Relaxed structures: Fm-3m Al(111) on Fm-3m Cu(110)

5 cells of Al(111) on 4 of Cu(110), with [1-21] along [1-10]; the film is strained by +3.6% and +1.5% in the plane and −1.8% along its normal. The learned potential PET-MAD placed the film on the substrate, for up to three pairs of terminations. DFT then relaxed up to 6 Å on each side of the interface, with the rest of the substrate held and the rest of the film rigid, and the same atoms of each slab alone.

The interface (Al30Cu40), relaxed in r2SCAN+rVV10:
70
Lattice="-5.0479 0 0 -2.5239 -7.1388 0 0 0 38.4" pbc="T T F"
Cu -6.306 -5.356 7.077
Cu -3.782 -5.356 7.077
Cu -3.782 -1.787 7.077
Cu -1.258 -1.787 7.077
Cu -5.044 -3.571 8.212
Cu -2.52 -3.571 8.212
Cu -5.044 -0.002 8.212
Cu -2.52 -0.002 8.212
Cu -6.305 -5.354 9.51
Cu -3.781 -5.354 9.51
Cu -3.781 -1.784 9.51
Cu -1.257 -1.784 9.51
Cu -5.046 -3.57 10.745
Cu -2.523 -3.57 10.745
Cu -5.046 0 10.745
Cu -2.523 0 10.745
Cu -6.31 -5.354 11.983
Cu -3.786 -5.354 11.983
Cu -3.786 -1.785 11.983
Cu -1.262 -1.785 11.983
Cu -2.531 -7.137 13.256
Cu -5.053 -3.569 13.254
Cu -2.531 -3.57 13.252
Cu -2.53 0 13.255
Cu -6.323 -5.353 14.516
Cu -3.798 -5.357 14.515
Cu -3.8 -1.781 14.514
Cu -1.274 -1.785 14.515
Cu -2.543 -7.138 15.773
Cu -5.061 -3.571 15.763
Cu -2.545 -3.566 15.764
Cu -2.541 -0.001 15.771
Cu -6.33 -5.366 17.041
Cu -3.812 -5.36 17.044
Cu -3.812 -1.773 17.044
Cu -1.281 -1.773 17.039
Cu -5.085 -3.566 18.24
Cu -2.538 -3.569 18.236
Cu -2.546 -7.121 18.29
Cu -2.544 -0.016 18.287
Al -6.35 -5.136 19.791
Al -1.306 -2.002 19.785
Al -3.834 -6.356 20.226
Al -3.829 -0.793 20.221
Al -3.819 -3.579 20.285
Al -5.567 -6.397 22.392
Al -2.976 -5.007 22.406
Al -5.579 -3.578 22.362
Al -2.973 -2.139 22.398
Al -0.509 -0.753 22.398
Al -7.22 -6.438 24.699
Al -4.696 -5.011 24.699
Al -2.172 -3.583 24.699
Al -4.696 -2.155 24.699
Al -2.172 -0.728 24.699
Al -3.854 -6.438 26.953
Al -6.378 -5.011 26.953
Al -3.854 -3.583 26.953
Al -1.33 -2.155 26.953
Al -3.854 -0.728 26.953
Al -5.523 -6.44 29.202
Al -2.999 -5.012 29.202
Al -5.523 -3.584 29.202
Al -2.999 -2.156 29.202
Al -0.475 -0.729 29.202
Al -7.205 -6.435 31.486
Al -4.681 -5.007 31.486
Al -2.157 -3.58 31.486
Al -4.681 -2.152 31.486
Al -2.157 -0.724 31.486

The strained slab of Fm-3m Al(111) alone (Al30), relaxed in r2SCAN+rVV10:
30
Lattice="-5.0479 0 0 -2.5239 -7.1388 0 0 0 25.6" pbc="T T F"
Al -3.855 -6.407 7.065
Al -6.379 -4.979 7.065
Al -3.855 -3.551 7.065
Al -1.331 -2.124 7.065
Al -3.855 -0.696 7.065
Al -5.541 -6.408 9.354
Al -3.017 -4.98 9.354
Al -5.541 -3.552 9.354
Al -3.017 -2.125 9.354
Al -0.493 -0.697 9.354
Al -7.233 -6.42 11.672
Al -4.71 -4.992 11.672
Al -2.186 -3.564 11.672
Al -4.71 -2.136 11.672
Al -2.186 -0.709 11.672
Al -3.868 -6.42 13.927
Al -6.392 -4.992 13.927
Al -3.868 -3.564 13.927
Al -1.344 -2.136 13.927
Al -3.868 -0.709 13.927
Al -5.537 -6.421 16.176
Al -3.013 -4.993 16.176
Al -5.537 -3.565 16.176
Al -3.013 -2.138 16.176
Al -0.489 -0.71 16.176
Al -7.218 -6.416 18.459
Al -4.694 -4.988 18.459
Al -2.171 -3.561 18.459
Al -4.694 -2.133 18.459
Al -2.171 -0.705 18.459
